Relaxed surfaces of Mg4SSe3 (P-6m2)

Miller indices refer to the conventional cell with roughly a = 3.8 Å, c = 12.7 Å. A slab's termination, or an adsorbate's site, needn't be the most stable one. Unless it was free, the lattice is the bulk crystal's, which may come from another functional.

A (11-28) slab (36 Mg, 9 S and 27 Se atoms), relaxed in r2SCAN+rVV10:
72
Lattice="6.5537 0 0 0 19.7413 0 0 0 24.1356" pbc="T T F"
Se 0.912 3.515 7.021
Se 5.63 8.585 7.009
Se 0.927 13.529 7.114
Mg 0.109 5.998 7.33
S 5.653 18.258 7.323
Mg 6.446 11.038 7.391
Mg 6.423 0.9 7.456
Mg 0.09 15.912 7.58
Se 4.267 1.937 8.316
Se 2.273 6.997 8.258
Mg 3.021 4.299 8.377
Mg 3.524 9.345 8.394
Se 4.278 11.999 8.366
Mg 3.545 18.954 8.515
Mg 2.988 14.279 8.562
S 2.229 16.778 8.558
Mg 6.49 3.086 9.521
Se 5.363 5.526 9.516
Mg 0.064 8.103 9.498
Se 1.189 0.539 9.633
Se 1.18 10.537 9.587
Mg 6.475 13.043 9.639
S 5.401 15.394 9.715
Mg 0.065 17.851 9.711
Mg 3.226 6.564 10.737
Mg 3.338 1.578 10.818
Se 2.159 4.059 10.842
Se 4.405 9.055 10.837
Mg 3.329 11.541 10.847
S 2.151 13.928 10.929
Mg 3.252 16.323 10.885
Se 4.399 18.831 10.971
Mg 0.007 5.098 12.005
Se 1.09 7.595 11.978
Mg 0.01 10.091 12.05
Mg 0.007 0.139 12.131
Se 5.476 2.618 12.068
S 5.467 12.489 12.068
Mg 0.01 14.886 12.086
Se 1.09 17.383 12.158
Se 4.399 6.147 13.165
S 2.151 11.05 13.206
Se 2.159 1.178 13.294
Mg 3.338 3.659 13.318
Mg 3.252 8.654 13.25
Mg 3.329 13.436 13.289
Se 4.405 15.923 13.299
Mg 3.226 18.414 13.398
Mg 0.065 7.126 14.425
S 5.401 9.584 14.42
Se 1.189 4.697 14.503
Mg 6.475 11.935 14.497
Se 1.18 14.441 14.548
Mg 6.49 2.151 14.614
Mg 0.064 16.875 14.638
Se 5.363 19.452 14.619
Mg 3.545 6.024 15.621
S 2.229 8.2 15.577
Mg 2.988 10.699 15.573
Mg 3.524 15.633 15.742
Mg 3.021 0.938 15.758
Se 4.267 3.3 15.819
Se 4.278 12.979 15.769
Se 2.273 17.981 15.878
Mg 0.09 9.066 16.555
Mg 6.423 4.336 16.68
Mg 6.446 13.94 16.745
S 5.653 6.72 16.812
Mg 0.109 18.98 16.806
Se 0.927 11.448 17.022
Se 0.912 1.722 17.115
Se 5.63 16.393 17.127

A (11-20) slab (24 Mg, 6 S and 18 Se atoms), relaxed in r2SCAN+rVV10:
48
Lattice="6.5537 0 0 0 12.6745 0 0 0 23.7795" pbc="T T F"
Se 1.942 6.337 6.838
Se 4.625 3.098 6.879
Se 4.625 9.577 6.879
S 1.889 0 7.175
Mg 0.003 4.728 7.492
Mg 0.003 7.947 7.492
Mg 6.55 1.533 7.642
Mg 6.55 11.141 7.642
Mg 3.29 4.736 8.639
Mg 3.29 7.938 8.639
Mg 3.284 1.538 8.77
Mg 3.284 11.137 8.77
Se 5.344 6.337 9.105
S 5.329 0 9.164
Se 1.215 3.174 9.165
Se 1.215 9.501 9.165
Se 4.418 3.13 10.829
Se 2.146 6.337 10.838
Se 4.418 9.544 10.829
S 2.112 0 10.909
Mg 0.007 4.739 11.141
Mg 0.007 7.935 11.141
Mg 6.55 1.524 11.164
Mg 6.55 11.15 11.164
Mg 3.273 1.524 12.616
Mg 3.284 4.739 12.639
Mg 3.284 7.935 12.639
Mg 3.273 11.15 12.616
S 5.389 0 12.871
Se 5.423 6.337 12.942
Se 1.142 3.13 12.95
Se 1.142 9.544 12.95
S 2.052 0 14.616
Se 4.492 3.174 14.615
Se 4.492 9.501 14.615
Se 2.068 6.337 14.675
Mg 0.007 1.538 15.01
Mg 0.007 11.137 15.01
Mg 0.013 4.736 15.141
Mg 0.013 7.938 15.141
Mg 3.273 1.533 16.138
Mg 3.273 11.141 16.138
Mg 3.28 4.728 16.287
Mg 3.28 7.947 16.287
S 5.166 0 16.604
Se 1.348 3.098 16.901
Se 5.218 6.337 16.942
Se 1.348 9.577 16.901

A (10-13) slab (32 Mg, 8 S and 24 Se atoms), relaxed in r2SCAN+rVV10 with the first 22 atoms held:
64
Lattice="7.5676 0 0 1.8919 16.0401 0 0 0 24.6772" pbc="T T F"
Se 3.784 15.161 10.491
Se 7.568 15.161 10.491
Mg 3.784 8.814 11.097
Mg 7.568 8.814 11.097
Se 3.784 2.33 11.597
Se 7.568 2.33 11.597
Mg 1.892 4.269 11.719
Mg 5.676 4.269 11.719
Se 3.784 6.208 11.841
Se 7.568 6.208 11.841
Mg 1.892 15.761 12.339
Mg 5.676 15.761 12.339
S 1.892 9.346 12.892
S 5.676 9.346 12.892
Mg 3.784 11.216 12.961
Mg 7.568 11.216 12.961
Se 1.892 13.153 13.08
Se 5.676 13.153 13.08
Mg 1.892 6.806 13.687
Mg 5.676 6.806 13.687
Se 1.892 0.321 14.187
Se 5.676 0.321 14.187
Se 3.779 0.75 7.649
Mg 7.565 3.407 7.728
Se 7.563 0.982 7.805
S 5.678 13.022 7.864
S 1.892 13.204 7.852
Mg 3.899 14.777 7.899
Mg 7.454 14.781 7.899
Mg 5.675 10.809 8.845
Mg 1.892 10.894 8.785
Se 1.934 4.499 8.852
Se 5.635 4.503 8.856
Se 1.89 8.307 9.083
Se 5.68 8.268 9.1
Mg 3.776 6.347 9.151
Mg 7.577 6.301 9.246
Mg 2.037 1.597 9.509
Mg 5.524 1.601 9.507
S 3.77 11.303 10.393
S 7.582 11.3 10.393
Mg 1.892 13.327 10.379
Mg 5.676 13.275 10.415
Mg 7.567 2.204 14.341
Mg 3.784 2.15 14.396
Se 1.905 4.207 14.37
Se 5.661 4.211 14.371
Mg 3.648 13.873 15.143
Mg 7.709 13.87 15.145
Mg 5.67 9.221 15.391
S 3.783 7.274 15.522
S 7.569 7.302 15.506
Mg 1.899 9.166 15.487
Se 3.743 10.999 15.825
Se 7.608 10.995 15.823
Mg 3.782 4.75 16.023
Mg 7.569 4.829 15.971
Mg 1.778 0.597 16.841
Mg 5.79 0.594 16.841
Se 5.68 14.498 16.883
Mg 5.678 12.073 16.966
Se 1.896 14.639 17.012
Se 3.784 2.298 17.058
Se 7.567 2.493 17.057

A (10-14) slab (20 Mg, 5 S and 15 Se atoms), relaxed in r2SCAN+rVV10 with the first 11 atoms held:
40
Lattice="3.7838 0 0 0 18.2332 0 0 0 24.2233" pbc="T T F"
Se 0 9.78 10.23
Se 1.892 3.62 11.716
S 1.892 12.737 11.716
Mg 0 14.579 12.049
Mg 1.892 0.932 12.079
Mg 0 5.522 12.112
Mg 1.892 10.109 12.141
Se 1.892 16.478 12.443
Se 1.892 7.425 12.508
Se 0 1.264 13.994
S 0 10.381 13.994
Se 1.892 8.274 7.091
S 1.892 17.288 7.299
Mg 0 0.681 7.591
Mg 0 10.005 7.567
Se 1.892 2.983 7.699
Mg 1.892 5.649 7.716
Se 1.892 12.175 7.77
Mg 1.892 14.789 7.873
Se 0 5.974 9.439
S 0 15.05 9.484
Mg 0 3.26 9.664
Mg 1.892 7.958 9.758
Mg 0 12.418 9.772
Mg 1.892 16.999 9.814
Se 0 0.638 10.218
Mg 1.892 12.144 14.391
Mg 1.892 3.094 14.453
Mg 0 7.818 14.479
Mg 0 16.855 14.497
Se 0 14.13 14.709
Se 0 5.087 14.76
S 1.892 8.04 16.32
Mg 1.892 5.49 16.43
Mg 1.892 14.436 16.435
Se 1.892 17.088 16.468
Mg 0 10.129 16.551
Mg 0 1.088 16.657
Se 1.892 2.823 17.115
Se 1.892 11.84 17.065
